Relaxed structures: Ag2ZnSnTe4

In Ag2ZnSnTe4, every Sn atom was replaced by Ti, Zr, Hf or Pb. Each began in the structure of Ag2ZnSnTe4, and the atoms and the lattice relaxed within its symmetry.

Ag2ZnSnTe4 (I-4), relaxed in N12 (VASP):
{"group": "I-4", "cell": {"a": 6.384, "c": 12.436}, "sites": [["Ag", "2a", 0, 0, 0], ["Ag", "2d", 0, 0.5, 0.75], ["Sn", "2c", 0, 0.5, 0.25], ["Te", "8g", 0.2416, 0.2427, 0.6196], ["Zn", "2b", 0, 0, 0.5]]}

Ag2ZnSnTe4 (I-4), relaxed in B3LYP (VASP):
{"group": "I-4", "cell": {"a": 6.577, "c": 12.731}, "sites": [["Ag", "2a", 0, 0, 0], ["Ag", "2d", 0, 0.5, 0.75], ["Sn", "2c", 0, 0.5, 0.25], ["Te", "8g", 0.2371, 0.7557, 0.3793], ["Zn", "2b", 0, 0, 0.5]]}

Ag2ZnTiTe4 (I-4), relaxed in PBEsol (our DFT code):
{"group": "I-4", "cell": {"a": 6.24, "c": 12.191}, "sites": [["Ag", "2a", 0, 0, 0], ["Ag", "2d", 0, 0.5, 0.75], ["Te", "8g", 0.2323, 0.749, 0.3746], ["Ti", "2c", 0, 0.5, 0.25], ["Zn", "2b", 0, 0, 0.5]]}

Ag2ZnTiTe4 (I-4), relaxed in N12 (VASP):
{"group": "I-4", "cell": {"a": 6.286, "c": 12.22}, "sites": [["Ag", "2a", 0, 0, 0], ["Ag", "2d", 0, 0.5, 0.75], ["Te", "8g", 0.2288, 0.7475, 0.374], ["Ti", "2c", 0, 0.5, 0.25], ["Zn", "2b", 0, 0, 0.5]]}

Ag2ZnTiTe4 (I-4), relaxed in HSE06 (our DFT code):
{"group": "I-4", "cell": {"a": 6.372, "c": 12.257}, "sites": [["Ag", "2a", 0, 0, 0], ["Ag", "2d", 0, 0.5, 0.75], ["Te", "8g", 0.2264, 0.7464, 0.3736], ["Ti", "2c", 0, 0.5, 0.25], ["Zn", "2b", 0, 0, 0.5]]}

Ag2ZnZrTe4 (I-4), relaxed in PBEsol (our DFT code):
{"group": "I-4", "cell": {"a": 6.295, "c": 12.528}, "sites": [["Ag", "2a", 0, 0, 0], ["Ag", "2d", 0, 0.5, 0.75], ["Te", "8g", 0.2412, 0.7584, 0.379], ["Zn", "2b", 0, 0, 0.5], ["Zr", "2c", 0, 0.5, 0.25]]}

Ag2ZnZrTe4 (I-4), relaxed in N12 (VASP):
{"group": "I-4", "cell": {"a": 6.352, "c": 12.539}, "sites": [["Ag", "2a", 0, 0, 0], ["Ag", "2d", 0, 0.5, 0.75], ["Te", "8g", 0.2374, 0.7569, 0.3782], ["Zn", "2b", 0, 0, 0.5], ["Zr", "2c", 0, 0.5, 0.25]]}

Ag2ZnZrTe4 (I-4), relaxed in HSE06 (our DFT code):
{"group": "I-4", "cell": {"a": 6.431, "c": 12.617}, "sites": [["Ag", "2a", 0, 0, 0], ["Ag", "2d", 0, 0.5, 0.75], ["Te", "8g", 0.2353, 0.7562, 0.3779], ["Zn", "2b", 0, 0, 0.5], ["Zr", "2c", 0, 0.5, 0.25]]}

Ag2ZnHfTe4 (I-4), relaxed in PBEsol (our DFT code):
{"group": "I-4", "cell": {"a": 6.298, "c": 12.454}, "sites": [["Ag", "2a", 0, 0, 0], ["Ag", "2d", 0, 0.5, 0.75], ["Hf", "2c", 0, 0.5, 0.25], ["Te", "8g", 0.2397, 0.7569, 0.3782], ["Zn", "2b", 0, 0, 0.5]]}

Ag2ZnHfTe4 (I-4), relaxed in N12 (VASP):
{"group": "I-4", "cell": {"a": 6.35, "c": 12.458}, "sites": [["Ag", "2a", 0, 0, 0], ["Ag", "2d", 0, 0.5, 0.75], ["Hf", "2c", 0, 0.5, 0.25], ["Te", "8g", 0.2355, 0.7549, 0.3773], ["Zn", "2b", 0, 0, 0.5]]}

Ag2ZnHfTe4 (I-4), relaxed in HSE06 (our DFT code):
{"group": "I-4", "cell": {"a": 6.433, "c": 12.564}, "sites": [["Ag", "2a", 0, 0, 0], ["Ag", "2d", 0, 0.5, 0.75], ["Hf", "2c", 0, 0.5, 0.25], ["Te", "8g", 0.2342, 0.7551, 0.3774], ["Zn", "2b", 0, 0, 0.5]]}

Ag2ZnHfTe4 (I-4), relaxed in B3LYP (VASP):
{"group": "I-4", "cell": {"a": 6.558, "c": 12.748}, "sites": [["Ag", "2a", 0, 0, 0], ["Ag", "2d", 0, 0.5, 0.75], ["Hf", "2c", 0, 0.5, 0.25], ["Te", "8g", 0.2301, 0.7529, 0.3763], ["Zn", "2b", 0, 0, 0.5]]}

Ag2ZnPbTe4 (I-4), relaxed in N12 (VASP):
{"group": "I-4", "cell": {"a": 6.413, "c": 12.662}, "sites": [["Ag", "2a", 0, 0, 0], ["Ag", "2d", 0, 0.5, 0.75], ["Pb", "2c", 0, 0.5, 0.25], ["Te", "8g", 0.2324, 0.252, 0.6159], ["Zn", "2b", 0, 0, 0.5]]}

Ag2ZnPbTe4 (I-4), relaxed in LDA (CP2K):
{"group": "I-4", "cell": {"a": 6.323, "c": 12.481}, "sites": [["Ag", "2a", 0, 0, 0], ["Ag", "2d", 0, 0.5, 0.75], ["Pb", "2c", 0, 0.5, 0.25], ["Te", "8g", 0.2332, 0.252, 0.6164], ["Zn", "2b", 0, 0, 0.5]]}
